Relaxed point defects in ScSiTeSe2 (P-1)

Each is one defect in a periodic cell, named by the atoms that it adds and removes. Nearby atoms may have rearranged, and its site needn't be the most stable one. Unless it was free, the lattice is the bulk crystal's, which may come from another functional.

Se in place of one Sc atom (Sc9Se21Si10Te10, charge -3), loosely relaxed in r2SCAN+rVV10:
50
Lattice="0.1657 -7.8131 -6.9162 10.065 -5.7309 0 -3.5545 -9.3809 6.9173" pbc="T T T"
Si 0.031 -7.715 -5.793
Se 2.307 -11.64 -5.234
Se 5.67 -9.749 -5.221
Se 8.952 -11.675 -5.096
Te 5.802 -13.554 -5.02
Te 2.423 -7.847 -4.995
Te 7.936 -17.012 -2.366
Te 4.393 -11.492 -1.909
Te 1.037 -5.776 -1.919
Se 4.465 -15.302 -1.69
Se 1.161 -13.425 -1.68
Se 7.868 -13.439 -1.697
Se 1.213 -9.568 -1.65
Se 7.847 -9.583 -1.662
Se 4.533 -7.673 -1.685
Si 0.025 -11.498 -1.173
Si 3.454 -17.308 -1.119
Si 6.774 -11.53 -1.118
Si 3.416 -5.742 -1.126
Se 6.739 -17.863 -0.07
Sc 3.419 -20.862 0.011
Sc 6.687 -15.387 -0.005
Sc -0.185 -15.139 0.032
Sc 3.329 -13.515 0.014
Sc 3.34 -9.508 0.018
Sc -0.046 -7.789 -0.013
Sc 6.703 -7.711 -0.014
Sc -0.011 -3.781 -0.025
Sc 3.368 -1.981 -0.004
Si -0.199 -11.555 1.112
Si 6.583 -11.517 1.134
Si 3.256 -5.757 1.13
Si 3.285 -17.205 1.163
Se 2.099 -15.299 1.644
Se 8.905 -7.675 1.562
Se 5.497 -13.429 1.702
Se -1.177 -9.545 1.691
Se 5.518 -9.549 1.664
Se 2.151 -7.681 1.686
Te 2.246 -11.46 1.836
Te -1.078 -5.798 1.871
Se -0.963 -13.472 1.97
Te 5.491 -17.166 2.277
Te 4.209 -15.093 5.05
Se 4.132 -11.422 5.023
Te 0.858 -9.344 5.098
Se -2.316 -7.507 5.115
Se 0.982 -13.212 5.266
Se -2.387 -11.33 5.298
Si 6.635 -15.038 5.785

Se in place of one Sc atom (Sc9Se21Si10Te10, charge -2, atomic moments summing to 0.6 μB), loosely relaxed in r2SCAN+rVV10:
50
Lattice="0.1657 -7.8131 -6.9162 10.065 -5.7309 0 -3.5545 -9.3809 6.9173" pbc="T T T"
Si 0.034 -7.737 -5.792
Se 9.078 -15.503 -5.325
Se 2.32 -11.639 -5.235
Se 5.674 -9.751 -5.225
Se 8.954 -11.682 -5.113
Te 5.81 -13.57 -5.016
Te 2.43 -7.838 -5.013
Te 8.002 -17.03 -2.27
Te 4.411 -11.495 -1.889
Te 1.052 -5.776 -1.925
Se 4.462 -15.288 -1.705
Se 7.88 -13.462 -1.692
Se 1.211 -13.437 -1.679
Se 1.263 -9.567 -1.66
Se 7.87 -9.595 -1.668
Se 4.56 -7.688 -1.681
Si 3.396 -17.251 -1.132
Si 0.134 -11.501 -1.137
Si 6.797 -11.541 -1.118
Si 3.432 -5.759 -1.131
Se 6.549 -17.986 -0.139
Sc 3.406 -20.904 0.037
Sc 6.655 -15.409 -0.028
Sc -0.198 -15.146 -0.005
Sc 3.352 -13.514 0.035
Sc 3.383 -9.504 0.033
Sc -0.02 -7.793 -0.021
Sc 6.727 -7.732 -0.01
Sc 0.002 -3.788 -0.022
Sc 3.362 -1.989 -0.01
Si -0.109 -11.541 1.141
Si 6.626 -11.519 1.135
Si 3.265 -5.756 1.126
Si 3.232 -17.188 1.151
Se 2.066 -15.285 1.657
Se 5.538 -13.441 1.689
Se -1.201 -9.581 1.65
Se 5.555 -9.557 1.686
Se 2.168 -7.686 1.686
Se -1.06 -13.419 1.862
Te 2.306 -11.468 1.905
Te -1.043 -5.813 1.883
Te 5.489 -17.172 2.241
Te 4.219 -15.103 5.032
Se 4.179 -11.356 5.055
Te 0.827 -9.345 5.056
Se -2.334 -7.511 5.106
Se 0.99 -13.219 5.254
Se -2.38 -11.342 5.283
Si 6.639 -15.058 5.783

Se in place of one Si atom (Sc10Se21Si9Te10, charge +2), loosely relaxed in r2SCAN+rVV10:
50
Lattice="0.1657 -7.8131 -6.9162 10.065 -5.7309 0 -3.5545 -9.3809 6.9173" pbc="T T T"
Se 0.015 -7.783 -5.52
Se 2.35 -11.661 -5.276
Se 9.145 -15.726 -5.185
Se 5.475 -9.685 -5.189
Te 5.903 -13.535 -4.983
Te 2.575 -7.922 -4.998
Te 7.783 -17.119 -2.019
Te 1.131 -5.775 -1.981
Te 4.403 -11.483 -1.943
Se 4.504 -15.286 -1.674
Se 1.17 -13.412 -1.716
Se 7.953 -13.377 -1.73
Se 1.202 -9.525 -1.727
Se 4.621 -7.709 -1.692
Se 7.868 -9.565 -1.647
Si 3.383 -17.211 -1.155
Si 0.096 -11.456 -1.168
Si 6.768 -11.496 -1.124
Si 3.51 -5.779 -1.145
Sc 6.765 -19.083 -0.202
Sc 6.753 -15.129 -0.136
Sc 0.033 -3.883 -0.066
Sc 3.334 -2.05 -0.11
Sc 3.283 -20.801 0.043
Sc 0.005 -15.183 0.004
Sc 3.34 -13.434 -0.019
Sc 3.359 -9.504 -0.015
Sc 0.067 -7.745 0.002
Sc 6.714 -7.782 0.07
Si 3.083 -17.205 1.104
Si 6.609 -11.515 1.138
Si -0.095 -11.438 1.087
Si 3.342 -5.743 1.115
Se -1.236 -13.35 1.627
Se -1.251 -9.526 1.638
Se 2.13 -15.24 1.737
Se 5.513 -13.483 1.676
Se 5.495 -9.595 1.718
Se 2.233 -7.67 1.686
Se 5.352 -20.084 1.827
Te 2.271 -11.47 1.91
Te -1.07 -5.742 1.933
Te 5.443 -17.473 2.084
Te 0.838 -9.36 4.964
Te 4.217 -15.081 5.158
Se 1.022 -13.201 5.184
Se 4.333 -11.297 5.159
Se -2.453 -11.288 5.295
Se -2.387 -7.536 5.306
Si 6.552 -15.131 5.955

Se in place of one Si atom (Sc10Se21Si9Te10, charge -2), relaxed in r2SCAN+rVV10:
50
Lattice="0.1657 -7.8131 -6.9162 10.065 -5.7309 0 -3.5545 -9.3809 6.9173" pbc="T T T"
Sc 3.482 -9.715 -6.825
Se 0.545 -8.641 -5.472
Se 8.982 -11.468 -5.296
Se 2.329 -11.589 -5.164
Se 5.742 -9.693 -5.208
Te 5.783 -13.566 -4.99
Te 2.921 -7.57 -5.008
Te 4.417 -11.408 -1.975
Te 7.7 -17.252 -1.91
Te 1.02 -5.633 -1.906
Se 1.198 -13.338 -1.777
Se 1.111 -9.503 -1.783
Se 4.498 -15.27 -1.732
Se 7.876 -13.38 -1.74
Se 7.877 -9.514 -1.749
Se 4.472 -7.595 -1.717
Si 3.416 -17.217 -1.15
Si 0.032 -11.442 -1.202
Si 6.802 -11.429 -1.177
Si 3.404 -5.643 -1.124
Sc 6.681 -15.221 -0.056
Sc 0.042 -15.121 -0.067
Sc 3.365 -13.4 -0.081
Sc 3.281 -9.447 -0.09
Sc -0.025 -7.645 -0.075
Sc 6.597 -7.787 -0.02
Sc 3.402 -20.9 0.115
Sc 6.614 -19.245 0.116
Sc -0.055 -3.572 0.142
Si 3.285 -17.164 1.114
Si 6.59 -11.451 1.083
Si -0.125 -11.436 1.057
Si 3.265 -5.686 1.135
Se 2.251 -15.167 1.641
Se 5.509 -13.384 1.627
Se 5.337 -9.605 1.64
Se -1.206 -9.497 1.608
Se 2.141 -7.634 1.627
Se -1.169 -13.349 1.678
Se 8.358 -8.099 1.742
Te 2.253 -11.442 1.831
Te 5.648 -17.097 1.919
Te -1.104 -5.842 1.911
Te 0.877 -9.355 4.973
Te 4.318 -15.139 5.215
Se -2.326 -11.324 5.188
Se 4.348 -11.316 5.195
Se 0.995 -13.124 5.278
Se -2.412 -7.571 5.425
Si 6.663 -15.259 6.116

Se in place of one Si atom (Sc10Se21Si9Te10, charge +1, atomic moments summing to 0.7 μB), loosely relaxed in r2SCAN+rVV10:
50
Lattice="0.1657 -7.8131 -6.9162 10.065 -5.7309 0 -3.5545 -9.3809 6.9173" pbc="T T T"
Se 0.04 -7.771 -5.407
Se 2.341 -11.648 -5.254
Se 8.984 -11.142 -5.201
Se 5.627 -9.679 -5.192
Te 5.865 -13.553 -4.99
Te 2.662 -7.837 -4.969
Te 7.755 -17.155 -1.987
Te 4.403 -11.465 -1.956
Te 1.104 -5.756 -1.984
Se 4.502 -15.269 -1.71
Se 1.169 -13.396 -1.74
Se 7.909 -13.399 -1.721
Se 7.885 -9.566 -1.712
Se 1.177 -9.524 -1.744
Se 4.589 -7.682 -1.7
Si 3.389 -17.197 -1.164
Si 0.071 -11.456 -1.181
Si 6.778 -11.483 -1.152
Si 3.477 -5.757 -1.139
Sc 6.696 -19.079 -0.101
Sc 6.696 -15.188 -0.051
Sc 3.31 -20.862 0.034
Sc 0.012 -15.167 -0.015
Sc 3.339 -13.43 -0.044
Sc 3.337 -9.489 -0.036
Sc 6.704 -7.803 0.048
Sc 0.016 -7.737 -0.032
Sc 0.01 -3.873 -0.05
Sc 3.371 -2.03 -0.039
Si 3.217 -17.169 1.103
Si 6.583 -11.489 1.109
Si -0.098 -11.442 1.077
Si 3.314 -5.743 1.121
Se -1.217 -13.354 1.639
Se -1.216 -9.519 1.645
Se 2.148 -15.233 1.7
Se 5.493 -13.429 1.671
Se 5.463 -9.58 1.704
Se 8.868 -8.014 1.702
Se 2.187 -7.666 1.663
Te 5.594 -17.202 1.947
Te 2.27 -11.466 1.884
Te -1.102 -5.778 1.935
Te 0.839 -9.371 4.974
Te 4.239 -15.111 5.168
Se 1.007 -13.191 5.205
Se 4.326 -11.298 5.17
Se -2.435 -11.26 5.378
Se -2.41 -7.518 5.35
Si 6.554 -15.108 6.04

Se in place of one Si atom (Sc10Se21Si9Te10, charge -1, atomic moments summing to 0.7 μB), loosely relaxed in r2SCAN+rVV10:
50
Lattice="0.1657 -7.8131 -6.9162 10.065 -5.7309 0 -3.5545 -9.3809 6.9173" pbc="T T T"
Se 0.239 -7.819 -5.257
Se 2.334 -11.636 -5.245
Se 8.854 -11.175 -5.243
Se 5.664 -9.653 -5.212
Te 5.83 -13.558 -5.012
Te 2.81 -7.81 -4.988
Te 7.729 -17.202 -1.971
Te 4.409 -11.456 -1.974
Te 1.078 -5.741 -1.972
Se 1.16 -9.554 -1.766
Se 7.88 -9.564 -1.781
Se 4.497 -15.261 -1.735
Se 1.168 -13.398 -1.743
Se 7.897 -13.402 -1.747
Se 4.563 -7.668 -1.722
Se -2.263 -15.334 -1.474
Si 3.401 -17.194 -1.161
Si 0.045 -11.473 -1.192
Si 6.794 -11.471 -1.178
Si 3.455 -5.741 -1.158
Sc 6.687 -15.207 -0.068
Sc 3.351 -13.418 -0.059
Sc 3.339 -9.478 -0.072
Sc -0.001 -7.735 -0.068
Sc 3.342 -20.854 0.041
Sc 6.613 -19.1 0.032
Sc 0.013 -15.163 -0.004
Sc 6.711 -7.815 0.026
Sc -0.073 -3.849 0.017
Sc 3.399 -2.03 -0.023
Si 3.266 -17.142 1.108
Si -0.112 -11.473 1.068
Si 6.607 -11.473 1.087
Si 3.299 -5.727 1.103
Se 5.507 -13.4 1.631
Se -1.206 -9.543 1.622
Se 8.684 -8.083 1.626
Se 2.178 -7.667 1.626
Se 2.195 -15.192 1.672
Se -1.21 -13.374 1.682
Se 5.422 -9.597 1.665
Te 5.633 -17.04 1.928
Te 2.266 -11.453 1.851
Te -1.089 -5.903 1.919
Te 0.854 -9.362 4.974
Te 4.301 -15.107 5.222
Se 0.992 -13.187 5.186
Se 4.33 -11.285 5.151
Se -2.424 -11.259 5.446
Si 6.586 -15.123 6.224

One interstitial Sc atom (Sc21Se40Si20Te20, charge +3), relaxed in r2SCAN+rVV10:
101
Lattice="13.4335 0.0005 -0.0004 2.9965 -1.5675 13.8332 -3.2028 -13.5445 -6.9158" pbc="T T T"
Si 10.163 -13.564 -5.827
Si 3.437 -13.534 -5.794
Se 9.064 -11.636 -5.268
Se 2.32 -11.616 -5.228
Te -0.906 -13.575 -5.017
Te 5.816 -13.543 -4.988
Te 11.119 -11.468 -1.941
Te 4.412 -11.438 -1.94
Te 7.826 -5.735 -1.94
Se 7.869 -13.399 -1.691
Se 1.196 -13.339 -1.742
Se 7.902 -9.542 -1.684
Se 4.6 -7.689 -1.69
Se 11.326 -7.737 -1.671
Te 1.161 -5.86 -1.75
Se 11.35 -3.865 -1.697
Se 4.59 -3.8 -1.717
Se 1.174 -9.52 -1.643
Si 10.198 -5.835 -1.152
Si 6.784 -11.462 -1.124
Si 0.054 -11.447 -1.125
Si 3.616 -5.743 -1.075
Sc 3.347 -13.398 -0.005
Sc 10.026 -13.433 -0.015
Sc 3.369 -9.492 0.025
Sc 10.047 -9.526 0.011
Sc 6.75 -7.737 0.014
Sc 6.761 -3.76 0
Sc 3.443 -1.987 0.008
Sc 10.068 -1.926 0.003
Sc -0.028 -7.835 0.138
Sc 0.023 -3.782 0.188
Si -0.094 -11.48 1.137
Si 6.611 -11.462 1.133
Si 10.018 -5.734 1.113
Si 3.322 -5.747 1.176
Se 8.93 -3.793 1.647
Se -1.213 -13.407 1.655
Se 5.492 -13.383 1.691
Se 5.527 -9.525 1.699
Se 2.206 -7.661 1.726
Se 8.92 -7.654 1.687
Se 2.23 -3.796 1.705
Se 5.563 -1.937 1.682
Se 12.241 -1.924 1.7
Se 12.195 -9.588 1.754
Te 8.985 -11.484 1.947
Te 5.699 -5.742 1.949
Te 2.275 -11.456 1.951
Te 12.37 -5.774 1.982
Te 4.227 -3.607 4.941
Te 7.576 -9.382 4.993
Te 0.866 -9.349 5.019
Te 10.896 -3.637 4.969
Se 0.983 -13.208 5.201
Se 7.691 -13.176 5.22
Se 11.071 -11.31 5.232
Se 4.354 -7.455 5.223
Se 11.031 -7.442 5.236
Se 0.932 -5.583 5.217
Se 7.675 -1.726 5.235
Se 14.392 -1.719 5.2
Se 4.33 -11.288 5.27
Se 7.664 -5.587 5.275
Si 13.272 -3.632 5.745
Si 3.23 -9.361 5.831
Si 9.955 -9.391 5.797
Si 6.577 -3.646 5.812
Sc 3.138 -5.598 6.735
Sc 3.189 -1.549 6.792
Sc 3.15 -13.122 6.925
Sc 9.867 -13.109 6.91
Sc 6.52 -11.383 6.927
Sc 13.238 -11.37 6.908
Sc 6.526 -7.454 6.919
Sc 13.15 -7.392 6.909
Sc 9.833 -5.619 6.92
Sc 9.845 -1.643 6.905
Si 12.979 -3.638 7.996
Si 3.134 -9.397 8.103
Si 9.785 -9.382 8.055
Si 6.397 -3.547 8.077
Se 1.972 -11.288 8.635
Se 8.698 -11.316 8.616
Se 2.013 -7.379 8.611
Se 8.674 -7.446 8.604
Se 12.003 -5.581 8.636
Se 5.244 -5.517 8.621
Se 11.994 -1.692 8.612
Se 5.271 -1.643 8.597
Te 1.999 -3.524 8.675
Te 12.17 -9.395 8.849
Te 5.493 -9.387 8.903
Te 8.77 -3.646 8.861
Sc 3.075 -5.481 10.378
Te 7.422 -1.554 11.903
Te 14.099 -1.561 11.85
Se 4.144 -3.574 12.142
Se 10.919 -3.502 12.149
Si 3.025 -1.555 12.65
Si 9.807 -1.566 12.697
